Relaxed structures from a DFT study of these cases:
- a 2-atom Cu cluster on Rh(111)
- a single Cu adatom on Rh(111)
- a 3-atom Cu cluster on Rh(111)
- a 4-atom Cu cluster on Rh(111)
- a 5-atom Cu cluster on Rh(111)
- a 6-atom Cu cluster on Rh(111)

They can include metastable forms and reference structures, such as a clean host or a free molecule. Learned potentials proposed many of the starting structures, and made any amorphous part.

A clean slab (Rh64, net moment 0.5 μB), relaxed in r2SCAN+rVV10 with the first 32 atoms held:
64
Lattice="10.7147 0 0 5.3573 9.2792 0 0 0 25.1" pbc="T T F"
Rh 1.339 0.773 2
Rh 4.018 0.773 2
Rh 6.697 0.773 2
Rh 9.375 0.773 2
Rh 2.679 3.093 2
Rh 5.357 3.093 2
Rh 8.036 3.093 2
Rh 10.715 3.093 2
Rh 4.018 5.413 2
Rh 6.697 5.413 2
Rh 9.375 5.413 2
Rh 12.054 5.413 2
Rh 5.357 7.733 2
Rh 8.036 7.733 2
Rh 10.715 7.733 2
Rh 13.393 7.733 2
Rh 2.679 1.546 4.187
Rh 5.357 1.546 4.187
Rh 8.036 1.546 4.187
Rh 10.715 1.546 4.187
Rh 4.018 3.866 4.187
Rh 6.697 3.866 4.187
Rh 9.375 3.866 4.187
Rh 12.054 3.866 4.187
Rh 5.357 6.186 4.187
Rh 8.036 6.186 4.187
Rh 10.715 6.186 4.187
Rh 13.393 6.186 4.187
Rh 6.697 8.506 4.187
Rh 9.375 8.506 4.187
Rh 12.054 8.506 4.187
Rh 14.733 8.506 4.187
Rh 0 0 6.34
Rh 2.679 0 6.34
Rh 5.357 0 6.34
Rh 8.036 0 6.34
Rh 1.339 2.32 6.34
Rh 4.018 2.32 6.34
Rh 6.697 2.32 6.34
Rh 9.375 2.32 6.34
Rh 2.679 4.64 6.34
Rh 5.357 4.64 6.34
Rh 8.036 4.64 6.34
Rh 10.715 4.64 6.34
Rh 4.018 6.959 6.34
Rh 6.697 6.959 6.34
Rh 9.375 6.959 6.34
Rh 12.054 6.959 6.34
Rh 1.339 0.773 8.498
Rh 4.018 0.773 8.498
Rh 6.697 0.773 8.498
Rh 9.375 0.773 8.498
Rh 2.679 3.093 8.498
Rh 5.357 3.093 8.498
Rh 8.036 3.093 8.498
Rh 10.715 3.093 8.498
Rh 4.018 5.413 8.498
Rh 6.697 5.413 8.498
Rh 9.375 5.413 8.498
Rh 12.054 5.413 8.498
Rh 5.357 7.733 8.498
Rh 8.036 7.733 8.498
Rh 10.715 7.733 8.498
Rh 13.393 7.733 8.498

A clean slab (Rh64), relaxed in PBEsol with the first 32 atoms held:
64
Lattice="10.692 0 0 5.346 9.2596 0 0 0 25.047" pbc="T T F"
Rh 1.337 0.772 1.996
Rh 4.01 0.772 1.996
Rh 6.683 0.772 1.996
Rh 9.355 0.772 1.996
Rh 2.673 3.087 1.996
Rh 5.346 3.087 1.996
Rh 8.019 3.087 1.996
Rh 10.692 3.087 1.996
Rh 4.01 5.401 1.996
Rh 6.683 5.401 1.996
Rh 9.355 5.401 1.996
Rh 12.028 5.401 1.996
Rh 5.346 7.716 1.996
Rh 8.019 7.716 1.996
Rh 10.692 7.716 1.996
Rh 13.365 7.716 1.996
Rh 2.673 1.543 4.178
Rh 5.346 1.543 4.178
Rh 8.019 1.543 4.178
Rh 10.692 1.543 4.178
Rh 4.01 3.858 4.178
Rh 6.683 3.858 4.178
Rh 9.355 3.858 4.178
Rh 12.028 3.858 4.178
Rh 5.346 6.173 4.178
Rh 8.019 6.173 4.178
Rh 10.692 6.173 4.178
Rh 13.365 6.173 4.178
Rh 6.683 8.488 4.178
Rh 9.355 8.488 4.178
Rh 12.028 8.488 4.178
Rh 14.702 8.488 4.178
Rh 0 0 6.322
Rh 2.673 0 6.322
Rh 5.346 0 6.322
Rh 8.019 0 6.322
Rh 1.337 2.315 6.322
Rh 4.01 2.315 6.322
Rh 6.683 2.315 6.322
Rh 9.356 2.315 6.322
Rh 2.673 4.63 6.322
Rh 5.346 4.63 6.322
Rh 8.019 4.63 6.322
Rh 10.692 4.63 6.322
Rh 4.01 6.945 6.322
Rh 6.683 6.945 6.322
Rh 9.356 6.945 6.322
Rh 12.028 6.945 6.322
Rh 1.337 0.772 8.471
Rh 4.01 0.772 8.471
Rh 6.683 0.772 8.471
Rh 9.355 0.772 8.471
Rh 2.673 3.087 8.471
Rh 5.346 3.087 8.471
Rh 8.019 3.087 8.471
Rh 10.692 3.087 8.471
Rh 4.01 5.401 8.471
Rh 6.683 5.401 8.471
Rh 9.355 5.401 8.471
Rh 12.028 5.401 8.471
Rh 5.346 7.716 8.471
Rh 8.019 7.716 8.471
Rh 10.692 7.716 8.471
Rh 13.365 7.716 8.471

A slab (CuRh64), relaxed in PBEsol with the first 32 atoms held:
65
Lattice="10.692 0 0 5.346 9.2596 0 0 0 25.047" pbc="T T F"
Rh 1.336 0.772 1.996
Rh 4.01 0.772 1.996
Rh 6.682 0.772 1.996
Rh 9.356 0.772 1.996
Rh 2.673 3.087 1.996
Rh 5.346 3.087 1.996
Rh 8.019 3.087 1.996
Rh 10.692 3.087 1.996
Rh 4.01 5.401 1.996
Rh 6.682 5.401 1.996
Rh 9.356 5.401 1.996
Rh 12.028 5.401 1.996
Rh 5.346 7.716 1.996
Rh 8.019 7.716 1.996
Rh 10.692 7.716 1.996
Rh 13.365 7.716 1.996
Rh 2.673 1.543 4.178
Rh 5.346 1.543 4.178
Rh 8.019 1.543 4.178
Rh 10.692 1.543 4.178
Rh 4.01 3.858 4.178
Rh 6.682 3.858 4.178
Rh 9.356 3.858 4.178
Rh 12.028 3.858 4.178
Rh 5.346 6.173 4.178
Rh 8.019 6.173 4.178
Rh 10.692 6.173 4.178
Rh 13.365 6.173 4.178
Rh 6.682 8.488 4.178
Rh 9.356 8.488 4.178
Rh 12.028 8.488 4.178
Rh 14.702 8.488 4.178
Rh 0.006 0.004 6.327
Rh 2.675 0.002 6.325
Rh 5.343 0.004 6.327
Rh 8.021 0.002 6.322
Rh 1.339 2.315 6.325
Rh 4.01 2.315 6.325
Rh 6.682 2.318 6.324
Rh 9.36 2.318 6.324
Rh 2.675 4.625 6.326
Rh 5.348 4.628 6.325
Rh 8.021 4.63 6.322
Rh 10.693 4.628 6.325
Rh 4.012 6.945 6.322
Rh 6.687 6.947 6.324
Rh 9.354 6.947 6.325
Rh 12.029 6.945 6.322
Rh 1.306 0.754 8.482
Rh 4.043 0.754 8.482
Rh 6.69 0.771 8.47
Rh 9.351 0.772 8.47
Rh 2.675 3.124 8.482
Rh 5.348 3.088 8.483
Rh 8.021 3.089 8.47
Rh 10.693 3.088 8.483
Rh 4.013 5.408 8.47
Rh 6.686 5.402 8.47
Rh 9.355 5.401 8.47
Rh 12.028 5.408 8.47
Rh 5.344 7.712 8.47
Rh 8.021 7.716 8.483
Rh 10.698 7.712 8.47
Rh 13.367 7.717 8.467
Cu 2.675 1.544 10.381

A slab (CuRh64), relaxed in PBEsol with the first 32 atoms held:
65
Lattice="10.692 0 0 5.346 9.2596 0 0 0 25.047" pbc="T T F"
Rh 1.336 0.772 1.996
Rh 4.01 0.772 1.996
Rh 6.682 0.772 1.996
Rh 9.356 0.772 1.996
Rh 2.673 3.087 1.996
Rh 5.346 3.087 1.996
Rh 8.019 3.087 1.996
Rh 10.692 3.087 1.996
Rh 4.01 5.401 1.996
Rh 6.682 5.401 1.996
Rh 9.356 5.401 1.996
Rh 12.028 5.401 1.996
Rh 5.346 7.716 1.996
Rh 8.019 7.716 1.996
Rh 10.692 7.716 1.996
Rh 13.365 7.716 1.996
Rh 2.673 1.543 4.178
Rh 5.346 1.543 4.178
Rh 8.019 1.543 4.178
Rh 10.692 1.543 4.178
Rh 4.01 3.858 4.178
Rh 6.682 3.858 4.178
Rh 9.356 3.858 4.178
Rh 12.028 3.858 4.178
Rh 5.346 6.173 4.178
Rh 8.019 6.173 4.178
Rh 10.692 6.173 4.178
Rh 13.365 6.173 4.178
Rh 6.682 8.488 4.178
Rh 9.356 8.488 4.178
Rh 12.028 8.488 4.178
Rh 14.702 8.488 4.178
Rh 0.001 0.001 6.321
Rh 8.02 0.001 6.321
Rh 1.337 2.315 6.323
Rh 4.01 2.311 6.326
Rh 6.684 2.315 6.323
Rh 9.356 2.315 6.321
Rh 5.351 4.633 6.326
Rh 8.022 4.632 6.325
Rh 10.691 4.632 6.325
Rh 13.362 4.632 6.326
Rh 4.01 6.946 6.323
Rh 6.686 6.946 6.325
Rh 9.356 6.945 6.329
Rh 12.027 6.946 6.325
Rh 8.02 9.257 6.325
Rh 10.693 9.257 6.325
Rh 1.335 0.777 8.472
Rh 4.011 0.776 8.478
Rh 6.686 0.777 8.472
Rh 9.357 0.772 8.469
Rh 2.675 3.088 8.471
Rh 5.346 3.088 8.471
Rh 8.017 3.082 8.472
Rh 10.695 3.082 8.472
Rh 4.01 5.4 8.47
Rh 6.681 5.4 8.478
Rh 9.357 5.364 8.481
Rh 12.033 5.4 8.478
Rh 5.341 7.717 8.472
Rh 7.987 7.736 8.481
Rh 10.726 7.736 8.482
Rh 13.371 7.716 8.471
Cu 9.355 6.945 10.38

A slab (CuRh64, net moment 0.7 μB), relaxed in r2SCAN+rVV10 with the first 32 atoms held:
65
Lattice="10.7147 0 0 5.3573 9.2792 0 0 0 25.1" pbc="T T F"
Rh 1.339 0.774 2
Rh 4.019 0.774 2
Rh 6.696 0.774 2
Rh 9.376 0.774 2
Rh 2.679 3.093 2
Rh 5.357 3.093 2
Rh 8.036 3.093 2
Rh 10.715 3.093 2
Rh 4.019 5.412 2
Rh 6.696 5.412 2
Rh 9.376 5.412 2
Rh 12.054 5.412 2
Rh 5.357 7.732 2
Rh 8.036 7.732 2
Rh 10.715 7.732 2
Rh 13.393 7.732 2
Rh 2.679 1.546 4.187
Rh 5.357 1.546 4.187
Rh 8.036 1.546 4.187
Rh 10.715 1.546 4.187
Rh 4.019 3.866 4.187
Rh 6.696 3.866 4.187
Rh 9.376 3.866 4.187
Rh 12.054 3.866 4.187
Rh 5.357 6.186 4.187
Rh 8.036 6.186 4.187
Rh 10.715 6.186 4.187
Rh 13.393 6.186 4.187
Rh 6.696 8.506 4.187
Rh 9.376 8.506 4.187
Rh 12.054 8.506 4.187
Rh 14.733 8.506 4.187
Rh 0.006 0.004 6.345
Rh 2.68 0.002 6.343
Rh 5.354 0.004 6.345
Rh 8.037 0.002 6.34
Rh 1.342 2.32 6.343
Rh 4.019 2.32 6.343
Rh 6.696 2.323 6.342
Rh 9.379 2.323 6.342
Rh 2.68 4.635 6.344
Rh 5.36 4.637 6.343
Rh 8.038 4.64 6.34
Rh 10.716 4.637 6.343
Rh 4.021 6.959 6.34
Rh 6.701 6.961 6.342
Rh 9.374 6.961 6.343
Rh 12.054 6.959 6.34
Rh 1.309 0.756 8.51
Rh 4.052 0.756 8.51
Rh 6.705 0.773 8.498
Rh 9.371 0.773 8.498
Rh 2.681 3.131 8.51
Rh 5.36 3.094 8.511
Rh 8.038 3.096 8.498
Rh 10.716 3.094 8.511
Rh 4.022 5.42 8.498
Rh 6.7 5.413 8.498
Rh 9.375 5.413 8.498
Rh 12.054 5.419 8.498
Rh 5.355 7.729 8.498
Rh 8.038 7.733 8.511
Rh 10.72 7.729 8.498
Rh 13.395 7.733 8.495
Cu 2.68 1.547 10.413

A clean slab (Rh64), relaxed in RPBE with the first 32 atoms held:
64
Lattice="10.9002 0 0 5.4501 9.4399 0 0 0 25.5347" pbc="T T F"
Rh 1.363 0.787 2.035
Rh 4.088 0.787 2.035
Rh 6.813 0.787 2.035
Rh 9.538 0.787 2.035
Rh 2.725 3.147 2.035
Rh 5.45 3.147 2.035
Rh 8.175 3.147 2.035
Rh 10.9 3.147 2.035
Rh 4.088 5.507 2.035
Rh 6.813 5.507 2.035
Rh 9.538 5.507 2.035
Rh 12.263 5.507 2.035
Rh 5.45 7.867 2.035
Rh 8.175 7.867 2.035
Rh 10.9 7.867 2.035
Rh 13.625 7.867 2.035
Rh 2.725 1.573 4.26
Rh 5.45 1.573 4.26
Rh 8.175 1.573 4.26
Rh 10.9 1.573 4.26
Rh 4.088 3.933 4.26
Rh 6.813 3.933 4.26
Rh 9.538 3.933 4.26
Rh 12.263 3.933 4.26
Rh 5.45 6.293 4.26
Rh 8.175 6.293 4.26
Rh 10.9 6.293 4.26
Rh 13.625 6.293 4.26
Rh 6.813 8.653 4.26
Rh 9.538 8.653 4.26
Rh 12.263 8.653 4.26
Rh 14.988 8.653 4.26
Rh 0 0 6.439
Rh 2.725 0 6.439
Rh 5.45 0 6.439
Rh 8.175 0 6.439
Rh 1.363 2.36 6.439
Rh 4.088 2.36 6.439
Rh 6.813 2.36 6.439
Rh 9.538 2.36 6.439
Rh 2.725 4.72 6.439
Rh 5.45 4.72 6.439
Rh 8.175 4.72 6.439
Rh 10.9 4.72 6.439
Rh 4.088 7.08 6.439
Rh 6.813 7.08 6.439
Rh 9.538 7.08 6.439
Rh 12.263 7.08 6.439
Rh 1.363 0.787 8.631
Rh 4.088 0.787 8.631
Rh 6.813 0.787 8.631
Rh 9.538 0.787 8.631
Rh 2.725 3.147 8.631
Rh 5.45 3.147 8.631
Rh 8.175 3.147 8.631
Rh 10.9 3.147 8.631
Rh 4.088 5.507 8.631
Rh 6.813 5.507 8.631
Rh 9.538 5.507 8.631
Rh 12.263 5.507 8.631
Rh 5.45 7.867 8.631
Rh 8.175 7.867 8.631
Rh 10.9 7.867 8.631
Rh 13.625 7.867 8.631

A slab (CuRh64), relaxed in RPBE with the first 32 atoms held:
65
Lattice="10.9002 0 0 5.4501 9.4399 0 0 0 25.5347" pbc="T T F"
Rh 1.362 0.787 2.035
Rh 4.088 0.787 2.035
Rh 6.812 0.787 2.035
Rh 9.538 0.787 2.035
Rh 2.725 3.147 2.035
Rh 5.45 3.147 2.035
Rh 8.175 3.147 2.035
Rh 10.9 3.147 2.035
Rh 4.088 5.506 2.035
Rh 6.812 5.506 2.035
Rh 9.538 5.506 2.035
Rh 12.262 5.506 2.035
Rh 5.45 7.866 2.035
Rh 8.175 7.866 2.035
Rh 10.9 7.866 2.035
Rh 13.625 7.866 2.035
Rh 2.725 1.573 4.259
Rh 5.45 1.573 4.259
Rh 8.175 1.573 4.259
Rh 10.9 1.573 4.259
Rh 4.088 3.933 4.259
Rh 6.812 3.933 4.259
Rh 9.538 3.933 4.259
Rh 12.262 3.933 4.259
Rh 5.45 6.293 4.259
Rh 8.175 6.293 4.259
Rh 10.9 6.293 4.259
Rh 13.625 6.293 4.259
Rh 6.812 8.653 4.259
Rh 9.538 8.653 4.259
Rh 12.262 8.653 4.259
Rh 14.988 8.653 4.259
Rh 0.006 0.003 6.446
Rh 2.725 0.001 6.442
Rh 5.443 0.003 6.446
Rh 8.175 0.001 6.439
Rh 1.363 2.359 6.442
Rh 4.086 2.359 6.442
Rh 6.81 2.362 6.442
Rh 9.54 2.362 6.441
Rh 2.725 4.712 6.446
Rh 5.45 4.716 6.442
Rh 8.175 4.719 6.439
Rh 10.899 4.716 6.442
Rh 4.088 7.079 6.439
Rh 6.815 7.081 6.441
Rh 9.534 7.081 6.442
Rh 12.261 7.079 6.439
Rh 1.332 0.769 8.647
Rh 4.118 0.769 8.647
Rh 6.818 0.785 8.631
Rh 9.531 0.785 8.631
Rh 5.45 3.147 8.642
Rh 8.175 3.148 8.63
Rh 10.899 3.147 8.642
Rh 2.725 3.182 8.647
Rh 4.09 5.512 8.63
Rh 6.814 5.505 8.63
Rh 9.535 5.505 8.63
Rh 12.26 5.512 8.63
Rh 5.446 7.861 8.63
Rh 8.175 7.865 8.643
Rh 10.904 7.861 8.63
Rh 13.625 7.866 8.627
Cu 2.725 1.573 10.616

A slab (Cu2Rh64), relaxed in PBEsol with the first 32 atoms held:
66
Lattice="10.692 0 0 5.346 9.2596 0 0 0 25.047" pbc="T T F"
Rh 1.336 0.772 1.996
Rh 4.01 0.772 1.996
Rh 6.682 0.772 1.996
Rh 9.356 0.772 1.996
Rh 2.673 3.087 1.996
Rh 5.346 3.087 1.996
Rh 8.019 3.087 1.996
Rh 10.692 3.087 1.996
Rh 4.01 5.401 1.996
Rh 6.682 5.401 1.996
Rh 9.356 5.401 1.996
Rh 12.028 5.401 1.996
Rh 5.346 7.716 1.996
Rh 8.019 7.716 1.996
Rh 10.692 7.716 1.996
Rh 13.365 7.716 1.996
Rh 2.673 1.543 4.178
Rh 5.346 1.543 4.178
Rh 8.019 1.543 4.178
Rh 10.692 1.543 4.178
Rh 4.01 3.858 4.178
Rh 6.682 3.858 4.178
Rh 9.356 3.858 4.178
Rh 12.028 3.858 4.178
Rh 5.346 6.173 4.178
Rh 8.019 6.173 4.178
Rh 10.692 6.173 4.178
Rh 13.365 6.173 4.178
Rh 6.682 8.488 4.178
Rh 9.356 8.488 4.178
Rh 12.028 8.488 4.178
Rh 14.702 8.488 4.178
Rh 0.008 0.005 6.328
Rh 2.673 0 6.323
Rh 5.342 0.001 6.332
Rh 8.02 0.004 6.323
Rh 1.34 2.312 6.331
Rh 4.008 2.311 6.332
Rh 6.683 2.315 6.327
Rh 9.359 2.318 6.325
Rh 2.673 4.627 6.323
Rh 5.349 4.628 6.323
Rh 8.024 4.631 6.324
Rh 10.691 4.629 6.327
Rh 4.012 6.946 6.322
Rh 6.691 6.949 6.327
Rh 9.355 6.949 6.331
Rh 12.027 6.946 6.323
Rh 1.306 0.762 8.49
Rh 4.053 0.796 8.468
Rh 6.7 0.772 8.479
Rh 9.354 0.773 8.47
Rh 2.671 3.117 8.494
Rh 5.355 3.102 8.479
Rh 8.024 3.089 8.472
Rh 10.692 3.089 8.483
Rh 4.012 5.405 8.468
Rh 6.683 5.399 8.469
Rh 9.358 5.4 8.483
Rh 12.031 5.403 8.471
Rh 5.34 7.713 8.468
Rh 7.996 7.694 8.49
Rh 10.718 7.699 8.494
Rh 13.369 7.716 8.468
Cu 2.716 1.456 10.417
Cu 9.302 8.568 10.417

A slab (Cu2Rh64), relaxed in PBEsol with the first 32 atoms held:
66
Lattice="10.692 0 0 5.346 9.2596 0 0 0 25.047" pbc="T T F"
Rh 1.336 0.772 1.996
Rh 4.01 0.772 1.996
Rh 6.682 0.772 1.996
Rh 9.356 0.772 1.996
Rh 2.673 3.087 1.996
Rh 5.346 3.087 1.996
Rh 8.019 3.087 1.996
Rh 10.692 3.087 1.996
Rh 4.01 5.401 1.996
Rh 6.682 5.401 1.996
Rh 9.356 5.401 1.996
Rh 12.028 5.401 1.996
Rh 5.346 7.716 1.996
Rh 8.019 7.716 1.996
Rh 10.692 7.716 1.996
Rh 13.365 7.716 1.996
Rh 2.673 1.543 4.178
Rh 5.346 1.543 4.178
Rh 8.019 1.543 4.178
Rh 10.692 1.543 4.178
Rh 4.01 3.858 4.178
Rh 6.682 3.858 4.178
Rh 9.356 3.858 4.178
Rh 12.028 3.858 4.178
Rh 5.346 6.173 4.178
Rh 8.019 6.173 4.178
Rh 10.692 6.173 4.178
Rh 13.365 6.173 4.178
Rh 6.682 8.488 4.178
Rh 9.356 8.488 4.178
Rh 12.028 8.488 4.178
Rh 14.702 8.488 4.178
Rh 0.001 0.002 6.323
Rh 5.349 0 6.33
Rh 8.018 0.002 6.326
Rh 1.337 2.316 6.323
Rh 4.012 2.309 6.328
Rh 6.684 2.312 6.327
Rh 9.357 2.316 6.322
Rh 5.352 4.628 6.329
Rh 8.023 4.633 6.327
Rh 10.691 4.633 6.327
Rh 13.363 4.632 6.324
Rh 6.69 6.948 6.328
Rh 9.358 6.945 6.33
Rh 12.026 6.948 6.328
Rh 14.7 6.948 6.324
Rh 8.024 9.258 6.33
Rh 1.327 0.779 8.472
Rh 3.981 0.8 8.485
Rh 6.709 0.795 8.495
Rh 9.358 0.774 8.473
Rh 2.672 3.093 8.471
Rh 5.345 3.093 8.479
Rh 8.019 3.089 8.474
Rh 10.693 3.086 8.473
Rh 4.012 5.402 8.47
Rh 6.679 5.402 8.479
Rh 9.35 5.37 8.495
Rh 12.038 5.392 8.475
Rh 5.341 7.717 8.47
Rh 7.982 7.731 8.485
Rh 10.732 7.696 8.464
Rh 13.38 7.716 8.476
Cu 9.39 7.044 10.414
Cu 10.626 9.184 10.414

A slab (Cu2Rh64, net moment 0.9 μB), relaxed in r2SCAN+rVV10 with the first 32 atoms held:
66
Lattice="10.7147 0 0 5.3573 9.2792 0 0 0 25.1" pbc="T T F"
Rh 1.339 0.774 2
Rh 4.019 0.774 2
Rh 6.696 0.774 2
Rh 9.376 0.774 2
Rh 2.679 3.093 2
Rh 5.357 3.093 2
Rh 8.036 3.093 2
Rh 10.715 3.093 2
Rh 4.019 5.412 2
Rh 6.696 5.412 2
Rh 9.376 5.412 2
Rh 12.054 5.412 2
Rh 5.357 7.732 2
Rh 8.036 7.732 2
Rh 10.715 7.732 2
Rh 13.393 7.732 2
Rh 2.679 1.546 4.187
Rh 5.357 1.546 4.187
Rh 8.036 1.546 4.187
Rh 10.715 1.546 4.187
Rh 4.019 3.866 4.187
Rh 6.696 3.866 4.187
Rh 9.376 3.866 4.187
Rh 12.054 3.866 4.187
Rh 5.357 6.186 4.187
Rh 8.036 6.186 4.187
Rh 10.715 6.186 4.187
Rh 13.393 6.186 4.187
Rh 6.696 8.506 4.187
Rh 9.376 8.506 4.187
Rh 12.054 8.506 4.187
Rh 14.733 8.506 4.187
Rh 0.008 0.005 6.346
Rh 2.678 0 6.341
Rh 8.037 0.003 6.341
Rh 1.343 2.317 6.349
Rh 6.697 2.32 6.345
Rh 9.379 2.323 6.343
Rh 2.679 4.637 6.341
Rh 5.361 4.638 6.341
Rh 8.041 4.641 6.342
Rh 10.714 4.639 6.345
Rh 4.02 6.961 6.34
Rh 6.705 6.964 6.346
Rh 9.375 6.963 6.349
Rh 12.052 6.961 6.341
Rh 5.353 0.001 6.35
Rh 4.017 2.316 6.35
Rh 1.309 0.764 8.518
Rh 4.061 0.798 8.496
Rh 6.715 0.773 8.507
Rh 9.374 0.775 8.498
Rh 2.677 3.124 8.522
Rh 5.366 3.108 8.507
Rh 8.041 3.096 8.5
Rh 10.715 3.095 8.511
Rh 4.02 5.416 8.496
Rh 6.697 5.41 8.497
Rh 9.377 5.411 8.511
Rh 12.057 5.414 8.499
Rh 5.351 7.729 8.496
Rh 8.013 7.71 8.518
Rh 10.741 7.715 8.522
Rh 13.398 7.732 8.496
Cu 2.721 1.459 10.449
Cu 9.321 8.586 10.449

A slab (Cu2Rh64), relaxed in RPBE with the first 32 atoms held:
66
Lattice="10.9002 0 0 5.4501 9.4399 0 0 0 25.5347" pbc="T T F"
Rh 1.362 0.787 2.035
Rh 4.088 0.787 2.035
Rh 6.812 0.787 2.035
Rh 9.538 0.787 2.035
Rh 2.725 3.147 2.035
Rh 5.45 3.147 2.035
Rh 8.175 3.147 2.035
Rh 10.9 3.147 2.035
Rh 4.088 5.506 2.035
Rh 6.812 5.506 2.035
Rh 9.538 5.506 2.035
Rh 12.262 5.506 2.035
Rh 5.45 7.866 2.035
Rh 8.175 7.866 2.035
Rh 10.9 7.866 2.035
Rh 13.625 7.866 2.035
Rh 2.725 1.573 4.259
Rh 5.45 1.573 4.259
Rh 8.175 1.573 4.259
Rh 10.9 1.573 4.259
Rh 4.088 3.933 4.259
Rh 6.812 3.933 4.259
Rh 9.538 3.933 4.259
Rh 12.262 3.933 4.259
Rh 5.45 6.293 4.259
Rh 8.175 6.293 4.259
Rh 10.9 6.293 4.259
Rh 13.625 6.293 4.259
Rh 6.812 8.653 4.259
Rh 9.538 8.653 4.259
Rh 12.262 8.653 4.259
Rh 14.988 8.653 4.259
Rh 0.008 0.005 6.446
Rh 8.174 0.002 6.439
Rh 1.364 2.356 6.448
Rh 6.81 2.358 6.444
Rh 9.539 2.362 6.441
Rh 2.724 4.716 6.441
Rh 5.452 4.718 6.44
Rh 8.178 4.72 6.441
Rh 10.897 4.718 6.443
Rh 4.088 7.08 6.439
Rh 6.821 7.084 6.446
Rh 9.535 7.083 6.448
Rh 12.259 7.08 6.441
Rh 8.173 9.438 6.44
Rh 5.441 0.001 6.453
Rh 4.084 2.352 6.453
Rh 4.126 0.809 8.641
Rh 6.828 0.786 8.638
Rh 9.534 0.787 8.63
Rh 8.178 3.148 8.631
Rh 10.898 3.148 8.642
Rh 5.457 3.161 8.638
Rh 4.088 5.509 8.627
Rh 6.811 5.502 8.63
Rh 9.538 5.503 8.642
Rh 12.263 5.507 8.63
Rh 5.443 7.862 8.628
Rh 13.628 7.866 8.627
Rh 1.331 0.777 8.654
Rh 2.721 3.176 8.656
Rh 8.151 7.844 8.654
Rh 10.924 7.848 8.656
Cu 2.761 1.492 10.652
Cu 9.486 8.725 10.652

A slab (Cu3Rh64), relaxed in PBEsol with the first 32 atoms held:
67
Lattice="10.692 0 0 5.346 9.2596 0 0 0 25.047" pbc="T T F"
Rh 1.336 0.772 1.996
Rh 4.01 0.772 1.996
Rh 6.682 0.772 1.996
Rh 9.356 0.772 1.996
Rh 2.673 3.087 1.996
Rh 5.346 3.087 1.996
Rh 8.019 3.087 1.996
Rh 10.692 3.087 1.996
Rh 4.01 5.401 1.996
Rh 6.682 5.401 1.996
Rh 9.356 5.401 1.996
Rh 12.028 5.401 1.996
Rh 5.346 7.716 1.996
Rh 8.019 7.716 1.996
Rh 10.692 7.716 1.996
Rh 13.365 7.716 1.996
Rh 2.673 1.543 4.178
Rh 5.346 1.543 4.178
Rh 8.019 1.543 4.178
Rh 10.692 1.543 4.178
Rh 4.01 3.858 4.178
Rh 6.682 3.858 4.178
Rh 9.356 3.858 4.178
Rh 12.028 3.858 4.178
Rh 5.346 6.173 4.178
Rh 8.019 6.173 4.178
Rh 10.692 6.173 4.178
Rh 13.365 6.173 4.178
Rh 6.682 8.488 4.178
Rh 9.356 8.488 4.178
Rh 12.028 8.488 4.178
Rh 14.702 8.488 4.178
Rh 0.001 0 6.327
Rh 2.676 0 6.327
Rh 1.338 2.317 6.327
Rh 4.008 2.314 6.325
Rh 6.684 2.316 6.321
Rh 9.36 2.314 6.324
Rh 5.348 4.63 6.321
Rh 8.021 4.63 6.321
Rh 10.697 4.636 6.334
Rh 13.363 4.636 6.334
Rh 6.684 6.949 6.324
Rh 9.363 6.945 6.334
Rh 12.03 6.945 6.321
Rh 14.697 6.946 6.334
Rh 10.697 9.255 6.334
Rh 13.364 9.255 6.334
Rh 1.339 0.773 8.473
Rh 4.005 0.784 8.48
Rh 6.684 0.797 8.498
Rh 9.363 0.784 8.48
Rh 2.682 3.077 8.48
Rh 5.349 3.088 8.469
Rh 8.02 3.088 8.468
Rh 10.687 3.076 8.48
Rh 4.032 5.39 8.498
Rh 6.684 5.401 8.468
Rh 9.336 5.39 8.499
Rh 12.03 5.352 8.476
Rh 5.361 7.716 8.48
Rh 8.008 7.717 8.48
Rh 10.65 7.742 8.476
Rh 13.411 7.743 8.476
Cu 10.788 6.229 10.446
Cu 13.272 6.229 10.445
Cu 12.03 8.38 10.445

A slab (Cu3Rh64), relaxed in PBEsol with the first 32 atoms held:
67
Lattice="10.692 0 0 5.346 9.2596 0 0 0 25.047" pbc="T T F"
Rh 1.336 0.772 1.996
Rh 4.01 0.772 1.996
Rh 6.682 0.772 1.996
Rh 9.356 0.772 1.996
Rh 2.673 3.087 1.996
Rh 5.346 3.087 1.996
Rh 8.019 3.087 1.996
Rh 10.692 3.087 1.996
Rh 4.01 5.401 1.996
Rh 6.682 5.401 1.996
Rh 9.356 5.401 1.996
Rh 12.028 5.401 1.996
Rh 5.346 7.716 1.996
Rh 8.019 7.716 1.996
Rh 10.692 7.716 1.996
Rh 13.365 7.716 1.996
Rh 2.673 1.543 4.178
Rh 5.346 1.543 4.178
Rh 8.019 1.543 4.178
Rh 10.692 1.543 4.178
Rh 4.01 3.858 4.178
Rh 6.682 3.858 4.178
Rh 9.356 3.858 4.178
Rh 12.028 3.858 4.178
Rh 5.346 6.173 4.178
Rh 8.019 6.173 4.178
Rh 10.692 6.173 4.178
Rh 13.365 6.173 4.178
Rh 6.682 8.488 4.178
Rh 9.356 8.488 4.178
Rh 12.028 8.488 4.178
Rh 14.702 8.488 4.178
Rh 2.673 0.005 6.324
Rh 5.351 0.005 6.324
Rh 8.025 0.002 6.319
Rh 10.691 0.002 6.319
Rh 1.342 2.315 6.33
Rh 4.012 2.32 6.316
Rh 6.683 2.315 6.33
Rh 9.358 2.319 6.326
Rh 2.676 4.627 6.325
Rh 5.348 4.627 6.325
Rh 8.022 4.629 6.323
Rh 10.694 4.629 6.324
Rh 4.012 6.948 6.321
Rh 6.686 6.946 6.321
Rh 9.358 6.949 6.326
Rh 12.03 6.946 6.321
Rh 4.013 0.731 8.448
Rh 1.331 0.772 8.497
Rh 6.695 0.773 8.497
Rh 9.359 0.776 8.471
Rh 2.668 3.113 8.487
Rh 5.358 3.114 8.488
Rh 8.025 3.09 8.482
Rh 10.693 3.09 8.483
Rh 4.013 5.409 8.468
Rh 6.687 5.407 8.467
Rh 9.359 5.402 8.471
Rh 12.031 5.407 8.469
Rh 5.35 7.722 8.469
Rh 8.015 7.709 8.479
Rh 10.704 7.709 8.479
Rh 13.368 7.722 8.469
Cu 2.759 1.52 10.451
Cu 5.267 1.521 10.451
Cu 4.012 2.061 12.307
